Relaxed point defects in Cd4ZnO5 (R3m)

Each is one defect in a periodic cell, named by the atoms that it adds and removes. Nearby atoms may have rearranged, and its site needn't be the most stable one. Unless it was free, the lattice is the bulk crystal's, which may come from another functional.

One Cd vacancy (Cd35O45Zn9, charge -1, atomic moments summing to 0.9 μB), relaxed in r2SCAN:
89
Lattice="-5.2333 -9.0643 0 5.2333 -9.0643 0 1.7444 -5.0357 14.5494" pbc="T T T"
Cd 1.725 -15.102 0.01
Cd -3.476 -12.097 0.004
Cd -1.756 -9.075 0.012
Cd 0.006 -6.034 0.016
Cd 3.485 -12.083 0.062
Cd 1.745 -9.06 0.061
Cd 5.221 -9.069 0.06
O -1.73 -15.213 2.109
O -3.556 -12.054 2.116
O 0.083 -12.027 2.105
O 0.03 -18.124 2.237
O 1.755 -15.111 2.183
O 3.481 -12.12 2.242
O -1.745 -9.05 2.185
O 1.717 -9.044 2.243
O -0.01 -6.052 2.188
Cd -0.021 -16.068 3.048
Cd 1.667 -13.102 3.046
Cd -3.446 -10.145 3.043
Cd -0.045 -10.118 3.046
Cd 3.491 -10.073 3.021
Cd -1.748 -7.048 3.046
Cd 1.782 -6.974 3.042
Cd 0.073 -4.031 3.04
O 1.746 -13.1 5.247
O 0.002 -10.076 5.246
O 3.487 -10.077 5.235
O -1.744 -7.055 5.246
O 1.739 -7.054 5.243
O -0.003 -4.037 5.244
O 0.003 -16.117 5.253
O -1.744 -13.1 5.336
O -3.485 -10.077 5.251
Zn -0.062 -14.07 5.738
Zn -1.738 -11.158 5.734
Zn 5.236 -11.09 5.745
Zn 3.485 -8.061 5.745
Zn 1.804 -5.006 5.729
Zn 1.739 -17.136 5.753
Zn 3.488 -14.097 5.753
Zn 1.742 -11.089 5.758
Zn 0.004 -8.066 5.755
O 1.751 -17.12 7.694
O 0.015 -14.103 7.696
O 3.491 -14.1 7.693
O -1.736 -11.067 7.693
O 1.743 -11.081 7.7
O 5.235 -11.084 7.686
O 0.002 -8.056 7.694
O 3.484 -8.053 7.686
O 1.726 -5.045 7.684
Cd -0.003 -18.128 8.482
Cd -1.751 -15.094 8.492
Cd 1.75 -15.108 8.514
Cd -3.481 -12.094 8.49
Cd -0.007 -12.09 8.52
Cd 3.49 -12.088 8.511
Cd -1.741 -9.061 8.513
Cd 1.743 -9.063 8.509
Cd -0.006 -6.046 8.517
O -0.002 -18.125 10.66
O -1.76 -15.098 10.675
O 1.757 -15.101 10.694
O -3.49 -12.095 10.675
O 0.001 -12.083 10.708
O 3.49 -12.095 10.689
O -1.734 -9.051 10.694
O 1.733 -9.053 10.687
O -0.006 -6.041 10.696
Cd 1.741 -19.135 11.492
Cd -0.009 -16.108 11.492
Cd -1.753 -13.093 11.545
Cd 5.235 -13.093 11.548
Cd 3.484 -10.068 11.499
Cd 1.737 -7.043 11.548
Cd 3.49 -16.109 11.562
Cd 1.747 -13.092 11.555
Cd -0.001 -10.066 11.553
O 1.747 -19.136 13.66
O -0.01 -16.104 13.66
O 3.492 -16.107 13.734
O -1.761 -13.097 13.721
O 1.747 -13.097 13.731
O 5.229 -13.1 13.72
O -0.005 -10.064 13.729
O 3.477 -10.074 13.664
O 1.727 -7.046 13.719
Cd -0.006 -20.112 14.545
Cd 1.708 -17.132 14.535

One Zn vacancy (Cd36O45Zn8, charge -2), relaxed in r2SCAN:
89
Lattice="-5.2333 -9.0643 0 5.2333 -9.0643 0 1.7444 -5.0357 14.5494" pbc="T T T"
Cd 1.722 -15.107 0.004
Cd -0.008 -12.088 0.011
Cd 3.486 -12.076 0.045
Cd -1.756 -9.078 0.004
Cd 1.752 -9.071 0.047
Cd 5.228 -9.064 0.013
Cd 0.004 -6.04 0.016
O -1.743 -15.104 2.132
O -3.484 -12.091 2.13
O 0.009 -18.128 2.176
O 1.744 -15.112 2.169
O 0.002 -12.089 2.189
O 3.496 -12.085 2.219
O -1.741 -9.069 2.17
O 1.756 -9.064 2.22
O 0.011 -6.041 2.166
Cd 0.009 -16.12 3.078
Cd -1.77 -13.107 3.052
Cd 1.742 -13.109 3.067
Cd -3.487 -10.062 3.074
Cd -0.009 -10.07 3.067
Cd 3.509 -10.064 3.083
Cd -1.762 -7.063 3.072
Cd 1.754 -7.02 3.063
Cd 0.033 -4.039 3.062
O -0.412 -15.873 5.132
O -3.478 -10.549 5.124
O -1.357 -6.833 5.128
O -1.746 -13.097 5.234
O 1.745 -7.044 5.243
O 0.01 -4.038 5.242
O 1.753 -13.082 5.256
O 0.023 -10.082 5.255
O 3.484 -10.078 5.268
Zn 1.751 -5.039 5.735
Zn -0.037 -14.084 5.772
Zn 3.533 -14.1 5.764
Zn -1.741 -11.117 5.767
Zn 1.752 -11.084 5.772
Zn 5.254 -11.126 5.764
Zn 0.028 -8.026 5.767
Zn 3.459 -8.03 5.77
O 0.001 -14.061 7.721
O 3.496 -14.071 7.711
O -1.704 -11.1 7.717
O 1.748 -11.083 7.714
O 5.21 -11.106 7.712
O 0.031 -8.073 7.713
O 3.451 -8.069 7.718
O 1.747 -5.036 7.689
O 1.747 -17.122 7.842
Cd 0.011 -18.123 8.435
Cd -1.734 -15.111 8.482
Cd 1.747 -15.125 8.458
Cd -3.482 -12.075 8.479
Cd 3.479 -12.087 8.546
Cd -1.759 -9.057 8.461
Cd 1.737 -9.083 8.549
Cd -0.008 -6.051 8.483
Cd 0.019 -12.078 8.57
O -0.02 -18.138 10.67
O -1.744 -15.105 10.68
O 1.757 -15.077 10.693
O -3.487 -12.084 10.677
O 3.487 -12.094 10.725
O -1.714 -9.068 10.694
O 1.734 -9.065 10.727
O -0.002 -6.044 10.678
O 0.012 -12.08 10.751
Cd 1.743 -19.114 11.476
Cd 0.018 -16.12 11.476
Cd 3.478 -16.119 11.516
Cd -1.755 -13.096 11.52
Cd 5.243 -13.1 11.519
Cd 3.492 -10.069 11.518
Cd 1.741 -7.038 11.52
Cd 1.75 -13.101 11.572
Cd -0.008 -10.063 11.573
O 1.745 -19.127 13.67
O 0.009 -16.116 13.67
O 3.492 -16.113 13.713
O -1.749 -13.095 13.701
O 1.753 -13.103 13.746
O 5.229 -13.104 13.699
O -0.005 -10.062 13.747
O 3.482 -10.074 13.688
O 1.731 -7.046 13.7
Cd 5.231 -11.074 14.527
Cd 3.49 -8.057 14.525

One interstitial O atom (Cd36O46Zn9, charge -2), relaxed in r2SCAN:
91
Lattice="-5.2333 -9.0643 0 5.2333 -9.0643 0 1.7444 -5.0357 14.5494" pbc="T T T"
Cd -1.768 -9.108 0.003
Cd 0.012 -12.145 0.102
Cd 1.709 -9.11 0.101
Cd 5.233 -9.098 0.122
Cd 3.475 -6.073 0.102
Cd 1.711 -3.072 0.109
O 1.649 -15.25 2.039
O 0.103 -6.192 2.033
O 3.49 -12.052 2.105
O -1.741 -9.196 2.147
O 0.002 -18.192 2.282
O -1.743 -15.16 2.266
O -3.531 -12.176 2.274
O 0.052 -12.176 2.268
O 1.744 -9.13 2.265
Cd -1.743 -7.127 3.001
Cd 0.025 -16.154 3.102
Cd 1.811 -13.233 3.091
Cd -1.743 -13.134 3.092
Cd 3.485 -10.164 3.115
Cd -3.468 -10.135 3.103
Cd -0.021 -10.133 3.108
Cd 1.717 -7.095 3.103
Cd -0.068 -4.174 3.084
O 3.483 -14.281 3.99
O -1.729 -7.854 5.099
O 0.006 -16.129 5.301
O -1.739 -13.112 5.29
O -3.516 -10.17 5.288
O 0.045 -10.166 5.295
O 3.502 -10.05 5.317
O 1.763 -7.068 5.302
O 1.548 -12.936 5.391
O 0.201 -3.887 5.381
Zn 1.742 -17.219 5.759
Zn -0.008 -14.078 5.807
Zn 3.487 -13.779 5.766
Zn -1.741 -11.076 5.766
Zn 5.256 -11.058 5.833
Zn 1.746 -11.043 5.839
Zn 0.025 -8.154 5.773
Zn 3.499 -8.045 5.801
Zn 1.764 -5.01 5.82
O 1.725 -17.122 7.714
O 3.498 -14.069 7.655
O -1.745 -11.082 7.718
O 0.032 -8.046 7.732
O 3.496 -8.047 7.742
O -0.023 -14.122 7.761
O 1.787 -11.033 7.804
O 5.223 -11.04 7.795
O 1.776 -5.054 7.776
Cd 1.761 -15.102 8.474
Cd -3.494 -12.084 8.523
Cd 0.018 -12.083 8.474
Cd -1.743 -9.048 8.468
Cd -0.011 -6.026 8.512
Cd -0.001 -18.091 8.58
Cd -1.737 -15.125 8.601
Cd 3.505 -12.085 8.591
Cd 1.76 -9.021 8.588
O -0.007 -18.127 10.748
O 1.734 -15.146 10.664
O -3.509 -12.108 10.717
O -0.002 -12.112 10.669
O -1.765 -9.069 10.662
O -0.008 -6.042 10.708
O -1.726 -15.154 10.771
O 3.506 -12.115 10.767
O 1.758 -9.055 10.762
Cd 1.742 -19.148 11.539
Cd 3.476 -16.129 11.537
Cd -1.748 -13.108 11.517
Cd 1.727 -13.135 11.511
Cd -0.021 -10.088 11.472
Cd 0.026 -16.131 11.624
Cd 5.244 -13.117 11.631
Cd 3.494 -10.085 11.578
Cd 1.728 -7.038 11.595
O -0.022 -10.102 13.637
O 1.692 -19.16 13.703
O 3.446 -16.136 13.705
O -1.776 -13.176 13.68
O 1.74 -13.184 13.674
O 3.508 -10.096 13.737
O -0.005 -16.201 13.787
O 5.221 -13.138 13.802
O 1.754 -7.065 13.756
Cd -1.77 -11.128 14.479
Cd 1.718 -11.133 14.474
Cd -0.028 -8.098 14.535

One interstitial O atom (Cd36O46Zn9, charge -1, atomic moments summing to 0.9 μB), loosely relaxed in r2SCAN:
91
Lattice="-5.2333 -9.0643 0 5.2333 -9.0643 0 1.7444 -5.0357 14.5494" pbc="T T T"
Cd 3.466 -12.134 0.039
Cd 0.01 -12.147 0.091
Cd 1.716 -9.112 0.085
Cd 5.228 -9.104 0.1
Cd 3.477 -6.078 0.074
Cd 1.716 -3.073 0.088
O 0.082 -6.183 2.039
O 1.695 -15.258 2.087
O -1.74 -15.167 2.244
O 3.507 -12.109 2.185
O -1.73 -9.192 2.156
O 0.004 -18.204 2.268
O -3.517 -12.187 2.261
O 0.075 -12.202 2.262
O 1.747 -9.14 2.254
Cd -1.722 -7.164 2.969
Cd 0.013 -16.17 3.079
Cd 1.826 -13.267 3.114
Cd -1.727 -13.147 3.07
Cd -3.472 -10.151 3.08
Cd -0.002 -10.168 3.083
Cd 3.487 -10.16 3.105
Cd 1.729 -7.105 3.072
Cd -0.027 -4.191 3.083
O -1.661 -5.335 4.077
O -1.76 -7.777 5.088
O -0.003 -16.121 5.282
O -1.742 -13.115 5.271
O -3.508 -10.145 5.273
O 0.017 -10.141 5.276
O 3.489 -10.036 5.306
O 1.738 -7.052 5.277
O 0.169 -3.85 5.343
O 1.592 -12.938 5.359
Zn 1.695 -17.217 5.763
Zn -0.003 -14.073 5.802
Zn 3.495 -13.737 5.821
Zn -1.747 -11.098 5.763
Zn 1.729 -11.023 5.833
Zn 5.243 -11.01 5.829
Zn 0.027 -8.143 5.762
Zn 3.484 -8.03 5.795
Zn 1.754 -5.009 5.805
O 1.733 -17.121 7.702
O -0.012 -14.11 7.746
O 3.496 -14.053 7.689
O -1.749 -11.089 7.708
O 0.004 -8.043 7.707
O 3.484 -8.029 7.732
O 1.751 -5.04 7.75
O 1.768 -11.028 7.785
O 5.222 -11.028 7.779
Cd 1.757 -15.106 8.494
Cd -3.503 -12.077 8.535
Cd 0.011 -12.079 8.505
Cd -1.75 -9.064 8.494
Cd -0.012 -6.034 8.529
Cd -0.012 -18.075 8.578
Cd -1.747 -15.096 8.587
Cd 3.497 -12.052 8.602
Cd 1.743 -9.01 8.577
O -0.003 -18.127 10.744
O 1.74 -15.15 10.677
O -3.508 -12.108 10.722
O -0.005 -12.106 10.693
O -1.762 -9.071 10.679
O 1.748 -9.057 10.749
O -0.011 -6.053 10.715
O -1.738 -15.145 10.759
O 3.503 -12.111 10.769
Cd 1.74 -19.149 11.55
Cd -1.752 -13.107 11.537
Cd 1.729 -13.136 11.515
Cd -0.02 -10.082 11.504
Cd 0.014 -16.126 11.612
Cd 3.477 -16.135 11.564
Cd 5.24 -13.122 11.621
Cd 3.49 -10.077 11.568
Cd 1.727 -7.045 11.601
O 1.709 -19.167 13.718
O 3.466 -16.151 13.735
O -1.771 -13.168 13.705
O 1.743 -13.184 13.683
O -0.021 -10.097 13.673
O 3.51 -10.096 13.731
O -0.002 -16.199 13.781
O 5.222 -13.142 13.793
O 1.739 -7.08 13.768
Cd -0.017 -14.15 14.544
Cd -1.764 -11.128 14.505
Cd 1.73 -11.135 14.461

One interstitial Cd atom (Cd37O45Zn9, charge +2), relaxed in r2SCAN:
91
Lattice="-5.2333 -9.0643 0 5.2333 -9.0643 0 1.7444 -5.0357 14.5494" pbc="T T T"
Cd 0.001 -18.118 0.013
Cd -3.486 -12.079 0.008
Cd 1.724 -9.049 -0.001
Cd -0.011 -6.041 0.052
O -1.717 -15.132 2.144
O 0.002 -12.1 2.067
O -1.772 -9.085 2.118
O 0.009 -18.129 2.191
O 1.754 -15.116 2.17
O -3.486 -12.093 2.191
O 3.493 -12.061 2.15
O 1.74 -9.065 2.183
O 0 -6.045 2.251
Cd -1.719 -13.109 2.89
Cd 1.739 -13.08 2.889
Cd -0.025 -10.099 2.875
Cd 0.008 -16.118 2.996
Cd -3.49 -10.075 2.996
Cd 3.49 -10.064 2.984
Cd -1.767 -7.09 2.974
Cd 1.775 -7.061 2.977
Cd -0.012 -4 2.981
O -1.489 -13.064 5.102
O 1.612 -12.918 5.108
O -0.065 -10.314 5.095
O 0.074 -16.124 5.213
O -3.501 -10.126 5.213
O 3.477 -10.029 5.204
O -1.71 -7.377 5.168
O 2.007 -6.912 5.169
O -0.236 -3.891 5.182
Zn 0.169 -14.147 5.703
Zn -1.837 -11.204 5.697
Zn 1.719 -10.941 5.7
Zn 1.702 -17.196 5.755
Zn 5.219 -10.985 5.752
Zn 3.59 -8.087 5.75
Zn -2.661 -14.273 5.885
Zn 3.244 -13.292 5.92
Zn -0.534 -8.719 5.924
Cd 0.006 -6.062 5.895
O -0.006 -14.11 7.633
O 3.585 -14.083 7.63
O -1.745 -11.064 7.628
O 1.765 -11.072 7.634
O -0.048 -7.985 7.623
O 1.701 -5.129 7.594
O 1.768 -17.136 7.686
O 5.204 -11.079 7.681
O 3.501 -8.041 7.679
Cd -3.508 -12.12 8.429
Cd 0.002 -18.127 8.534
Cd 1.771 -15.101 8.462
Cd 0.004 -12.083 8.477
Cd 1.736 -9.037 8.476
Cd -1.704 -15.131 8.59
Cd 3.483 -12.019 8.629
Cd -1.792 -9.101 8.618
Cd -0.001 -6.039 8.767
O 1.752 -15.084 10.625
O -3.511 -12.112 10.591
O -0.003 -12.077 10.641
O 1.728 -9.049 10.637
O -0.016 -18.133 10.691
O -1.765 -15.093 10.715
O -1.734 -9.068 10.744
O 3.477 -12.081 10.754
O -0.001 -6.043 10.848
Cd 1.722 -19.18 11.494
Cd 0.011 -16.104 11.495
Cd -1.762 -13.055 11.507
Cd 1.706 -13.095 11.55
Cd 3.426 -16.115 11.573
Cd 5.246 -13.045 11.593
Cd 0.025 -10.088 11.554
Cd 3.457 -10.039 11.559
Cd 1.773 -7.085 11.6
O 1.742 -19.165 13.66
O -0.027 -16.108 13.66
O 3.474 -16.094 13.725
O -1.773 -13.076 13.671
O 1.729 -13.072 13.718
O 5.229 -13.096 13.743
O 0.009 -10.076 13.722
O 3.46 -10.065 13.727
O 1.748 -7.044 13.75
Cd 1.713 -17.141 14.444
Cd 3.479 -20.141 14.533
Cd 5.215 -17.115 14.521
Cd -0.036 -14.096 14.488
Cd 5.221 -11.068 14.518

One interstitial Zn atom (Cd36O45Zn10, charge +2), loosely relaxed in r2SCAN:
91
Lattice="-5.2333 -9.0643 0 5.2333 -9.0643 0 1.7444 -5.0357 14.5494" pbc="T T T"
Cd -0.022 -12.118 0.015
Cd 3.487 -12.111 0.049
Cd -5.225 -9.074 0.012
Cd 1.745 -9.078 0.046
Cd 0.024 -6.057 0.014
O -0.001 -18.125 2.194
O -1.749 -15.096 2.167
O 1.758 -15.126 2.155
O -3.494 -12.098 2.171
O -0.019 -12.107 2.19
O 3.481 -12.096 2.228
O -1.738 -9.079 2.186
O 1.747 -9.073 2.229
O 0.02 -6.051 2.197
Cd 0 -16.096 2.966
Cd -1.764 -13.098 3.014
Cd 1.722 -13.124 2.977
Cd -3.493 -10.087 2.978
Cd -0.004 -10.101 2.988
Cd 3.5 -10.079 3.022
Cd -1.728 -7.066 2.982
Cd 1.766 -7.051 2.999
Cd 0.004 -4.035 3
O -2.111 -6.829 5.132
O -0.097 -16.08 5.194
O -1.795 -13.072 5.218
O 1.661 -13.027 5.203
O -3.526 -10.057 5.21
O 0.031 -10.123 5.227
O 3.481 -10.07 5.239
O 1.807 -7.049 5.234
O -0.031 -3.998 5.225
Zn 1.5 -17.167 5.63
Zn 3.404 -13.843 5.636
Zn -0.06 -14.073 5.71
Zn -1.79 -11.074 5.715
Zn 5.219 -11.065 5.735
Zn 1.714 -5.003 5.733
Zn 1.776 -11.103 5.752
Zn 0.515 -8.356 5.794
Zn 3.531 -8.079 5.751
Zn -1.625 -7.098 6.95
O 1.924 -17.06 7.629
O 3.521 -14.277 7.638
O -0.004 -14.097 7.644
O -1.727 -11.098 7.644
O 1.778 -11.079 7.695
O 5.235 -11.075 7.674
O 3.514 -8.08 7.691
O -0.061 -8.011 7.665
O 1.762 -5.033 7.66
Cd 0.076 -18.113 8.473
Cd -1.733 -15.118 8.502
Cd -3.485 -12.078 8.502
Cd 0.021 -12.09 8.504
Cd 3.515 -12.148 8.477
Cd 1.798 -9.087 8.565
Cd 1.611 -15.038 8.671
Cd -1.737 -9.267 8.72
Cd 0.178 -5.933 8.745
O 0.02 -18.142 10.632
O 3.487 -12.153 10.637
O -1.769 -15.144 10.664
O -3.502 -12.114 10.664
O -0.001 -12.108 10.669
O 1.721 -9.083 10.7
O 1.725 -15.133 10.78
O -1.743 -9.091 10.815
O -0.011 -6.077 10.829
Cd -1.754 -13.125 11.511
Cd 3.501 -10.116 11.464
Cd 1.697 -19.185 11.571
Cd -0.054 -16.161 11.566
Cd 3.456 -16.136 11.642
Cd 1.736 -13.086 11.579
Cd 5.226 -13.078 11.595
Cd 0.022 -10.129 11.603
Cd 1.767 -7.096 11.613
O 3.484 -10.096 13.636
O 1.736 -19.162 13.724
O -0.011 -16.139 13.723
O -1.741 -13.123 13.681
O 1.753 -13.111 13.739
O 5.23 -13.108 13.748
O 3.484 -16.135 13.795
O 0.015 -10.091 13.756
O 1.742 -7.071 13.764
Cd -0.007 -14.121 14.547
Cd -1.75 -11.114 14.529
Cd 5.206 -11.082 14.544
Cd 3.487 -8.109 14.545

O in place of one Cd atom (Cd35O46Zn9, charge +2), loosely relaxed in r2SCAN:
90
Lattice="-5.2333 -9.0643 0 5.2333 -9.0643 0 1.7444 -5.0357 14.5494" pbc="T T T"
Cd -0.032 -12.07 0.007
Cd 5.209 -9.048 0.045
Cd -0.008 -6.035 0.04
Cd 1.725 -3.016 0.01
Cd 3.465 -12.085 0.056
Cd 1.719 -9.049 0.058
Cd 3.453 -6.037 0.051
O -1.725 -9.076 2.128
O 0.01 -18.13 2.219
O -1.736 -15.114 2.218
O 1.765 -15.116 2.166
O -3.463 -12.102 2.173
O 0.016 -12.096 2.173
O 3.516 -12.107 2.229
O 1.763 -9.056 2.234
O 0.056 -6.065 2.221
Cd 0.024 -16.11 3.034
Cd -1.726 -13.09 3.043
Cd 1.749 -13.106 3.034
Cd -3.462 -10.078 3
Cd -0.002 -10.077 3.018
Cd 3.499 -10.089 3.044
Cd -1.727 -7.072 3.007
Cd 1.78 -7.063 3.122
Cd 0.035 -4.038 3.05
O -1.706 -13.119 5.246
O 1.779 -13.112 5.243
O -3.433 -10.09 5.207
O 0.043 -10.089 5.229
O -1.68 -7.076 5.229
O 0.035 -16.146 5.259
O 3.539 -10.08 5.269
O 0.062 -4.056 5.262
O 1.887 -7.127 5.365
Zn 0.039 -14.113 5.749
Zn -1.698 -11.101 5.749
Zn 3.635 -8.139 5.719
Zn 1.784 -17.168 5.754
Zn 3.53 -14.123 5.755
Zn 1.773 -11.103 5.751
Zn 5.305 -11.068 5.752
Zn 0.051 -8.102 5.769
Zn 1.807 -5.062 5.77
O 1.795 -17.095 7.659
O 0.018 -14.122 7.689
O 3.5 -14.091 7.695
O -1.694 -11.097 7.69
O 1.778 -11.07 7.691
O 5.25 -11.105 7.657
O 0.046 -8.078 7.718
O 1.785 -5.056 7.721
O 3.781 -8.232 7.979
Cd 1.762 -15.134 8.512
Cd 0.042 -12.103 8.516
Cd 3.539 -12.063 8.509
Cd -3.482 -12.048 8.477
Cd -1.77 -9.081 8.492
Cd -0.001 -6.042 8.518
O -0.301 -17.947 8.589
Cd -1.707 -15.057 8.552
Cd 1.718 -9.12 8.578
O -0.396 -17.914 9.944
O 1.67 -21.102 10.664
O 3.417 -18.094 10.684
O -1.804 -15.081 10.705
O 1.736 -15.111 10.697
O -0.022 -12.067 10.7
O 3.484 -12.069 10.692
O 1.695 -9.032 10.731
O -0.024 -6.023 10.693
Cd 1.738 -19.138 11.509
Cd -0.034 -16.018 11.482
Cd 1.726 -13.083 11.544
Cd -1.803 -13.041 11.527
Cd 3.375 -10.107 11.534
Cd 3.488 -16.088 11.584
Cd 5.206 -13.096 11.581
Cd -0.072 -10.053 11.564
Cd 1.688 -7.014 11.599
O 1.668 -19.109 13.646
O -0.026 -16.15 13.614
O 3.476 -16.102 13.749
O -1.78 -13.076 13.695
O 1.735 -13.08 13.716
O 5.211 -13.079 13.744
O -0.014 -10.07 13.734
O 3.492 -10.056 13.663
O 1.721 -7.04 13.757
Cd 3.433 -20.121 14.54
Cd -0.031 -14.111 14.501

O in place of one Cd atom (Cd35O46Zn9, charge -2), loosely relaxed in r2SCAN:
90
Lattice="-5.2333 -9.0643 0 5.2333 -9.0643 0 1.7444 -5.0357 14.5494" pbc="T T T"
Cd -1.791 -9.093 0.035
Cd -0.011 -6.042 0.047
Cd 1.668 -15.093 0.069
Cd 3.415 -12.089 0.127
Cd 1.721 -9.111 0.096
Cd 5.188 -9.08 0.095
O 0.178 -11.792 1.949
O -1.704 -15.13 1.96
O -3.6 -11.993 2.08
O 1.687 -15.026 2.232
O -1.791 -8.954 2.2
O -0.022 -6.005 2.212
O 0.006 -18.056 2.262
O 3.401 -12.117 2.292
O 1.743 -8.917 2.256
Cd -3.469 -10.111 3.023
Cd 3.462 -10.05 2.985
Cd -0.041 -9.99 3.006
Cd -1.799 -6.943 3.037
Cd 1.857 -6.826 2.988
Cd 0.041 -3.957 3.016
Cd -0.126 -15.971 3.076
Cd 1.456 -13.002 3.088
O -1.021 -13.554 4.515
O -2.179 -12.841 5.131
O 0.031 -10.073 5.226
O 3.492 -10.077 5.222
O -3.498 -10.05 5.246
O -1.694 -7.074 5.245
O 1.766 -7.056 5.206
O -0.038 -4.029 5.235
O 0.096 -16.252 5.266
O 1.877 -13.113 5.264
Zn 3.536 -14.121 5.747
Zn 1.777 -11.108 5.736
Zn 5.227 -11.083 5.701
Zn -1.737 -10.989 5.694
Zn 0.052 -8.067 5.707
Zn 3.521 -8.073 5.706
Zn 1.652 -5.068 5.695
Zn 1.811 -17.162 5.756
Zn 0.225 -14.251 5.796
O 1.742 -5.069 7.646
O 1.807 -17.143 7.712
O 0.038 -14.139 7.71
O 3.512 -14.144 7.699
O -1.699 -11.094 7.655
O 1.753 -11.107 7.686
O 5.239 -11.102 7.653
O 0.042 -8.085 7.652
O 3.493 -8.068 7.657
Cd 0.02 -18.14 8.428
Cd -3.462 -12.109 8.427
Cd -1.753 -15.121 8.481
Cd 0.013 -12.115 8.529
Cd 3.505 -12.123 8.481
Cd -1.681 -9.095 8.505
Cd 1.766 -9.092 8.499
Cd 0.024 -6.087 8.499
Cd 1.784 -15.143 8.552
O -0.011 -18.129 10.611
O -3.489 -12.119 10.616
O -1.791 -15.094 10.661
O 1.746 -15.103 10.716
O -0.004 -12.095 10.716
O 3.477 -12.12 10.661
O -1.71 -9.069 10.675
O 1.711 -9.059 10.674
O 0.004 -6.067 10.66
Cd 1.741 -19.152 11.421
Cd 3.477 -10.082 11.449
Cd -0.038 -16.118 11.468
Cd 3.5 -16.121 11.545
Cd 5.237 -13.118 11.507
Cd -1.77 -13.095 11.568
Cd 1.745 -13.096 11.592
Cd -0.001 -10.079 11.6
Cd 1.725 -7.057 11.58
O 1.739 -19.162 13.578
O -0.076 -16.092 13.621
O 3.428 -10.089 13.605
O 3.477 -16.118 13.688
O 5.2 -13.175 13.662
O -1.793 -13.086 13.738
O 1.668 -7.059 13.735
O 1.726 -13.109 13.758
O -0.038 -10.078 13.765
Cd 5.198 -11.101 14.423
Cd 1.651 -17.163 14.46
Cd 3.462 -8.1 14.542

O in place of one Cd atom (Cd35O46Zn9, charge +1, atomic moments summing to 0.9 μB), loosely relaxed in r2SCAN:
90
Lattice="-5.2333 -9.0643 0 5.2333 -9.0643 0 1.7444 -5.0357 14.5494" pbc="T T T"
Cd 3.465 -12.079 0.049
Cd 5.205 -9.05 0.044
Cd -0.007 -6.036 0.003
Cd 3.45 -6.036 0.032
Cd 1.719 -9.048 0.05
O -1.72 -9.078 2.121
O 0.009 -18.131 2.22
O -1.732 -15.12 2.204
O 1.754 -15.112 2.171
O -3.459 -12.11 2.152
O 0.016 -12.095 2.166
O 3.516 -12.099 2.226
O 1.767 -9.058 2.228
O 0.069 -6.073 2.185
Cd -1.727 -13.096 3.04
Cd 1.751 -13.102 3.04
Cd -3.458 -10.089 2.986
Cd 0 -10.077 3.024
Cd -1.72 -7.064 2.989
Cd 0.036 -4.052 3.032
Cd 0.019 -16.114 3.053
Cd 3.501 -10.084 3.063
Cd 1.78 -7.063 3.129
O -1.691 -13.122 5.239
O 1.787 -13.114 5.241
O -3.415 -10.113 5.185
O 0.054 -10.093 5.227
O -1.653 -7.073 5.199
O 0.079 -4.079 5.232
O 0.041 -16.155 5.267
O 3.547 -10.083 5.278
O 1.901 -7.134 5.355
Zn 1.806 -17.188 5.733
Zn 5.319 -11.09 5.747
Zn 0.047 -14.118 5.763
Zn 3.549 -14.13 5.762
Zn -1.689 -11.104 5.759
Zn 1.778 -11.105 5.763
Zn 0.054 -8.095 5.776
Zn 3.64 -8.143 5.78
Zn 1.811 -5.065 5.781
O 1.86 -17.108 7.619
O 5.284 -11.153 7.638
O 0.025 -14.128 7.699
O 3.504 -14.096 7.694
O -1.672 -11.108 7.694
O 1.781 -11.081 7.699
O 0.064 -8.077 7.718
O 1.796 -5.066 7.723
O 3.739 -8.211 8.05
Cd 1.768 -15.172 8.486
Cd -3.456 -12.055 8.493
Cd 0.056 -12.117 8.531
Cd 3.559 -12.061 8.489
Cd -1.75 -9.091 8.501
Cd 0.004 -6.043 8.515
Cd -1.7 -15.058 8.58
Cd 1.716 -9.133 8.599
O -0.318 -17.929 8.705
O -0.416 -17.896 10.121
O 1.653 -21.074 10.68
O 3.384 -18.087 10.692
O 1.736 -15.097 10.672
O -1.823 -15.038 10.736
O -0.038 -12.058 10.712
O 3.475 -12.078 10.673
O -0.027 -6.021 10.692
O 1.642 -9.033 10.755
Cd 1.65 -19.083 11.461
Cd -0.039 -15.994 11.466
Cd 1.718 -13.077 11.518
Cd -1.828 -13.004 11.545
Cd 3.354 -10.105 11.496
Cd 3.474 -16.076 11.564
Cd 5.194 -13.092 11.563
Cd -0.12 -10.049 11.573
Cd 1.688 -7.014 11.586
O 1.656 -19.097 13.617
O -0.021 -16.137 13.61
O 3.492 -10.061 13.638
O 3.477 -16.1 13.736
O -1.786 -13.064 13.717
O 1.739 -13.087 13.695
O 5.212 -13.082 13.733
O -0.032 -10.069 13.746
O 1.722 -7.039 13.753
Cd 3.404 -20.104 14.542
Cd 1.712 -17.101 14.545
Cd -0.03 -14.104 14.491
Cd 3.477 -8.059 14.532
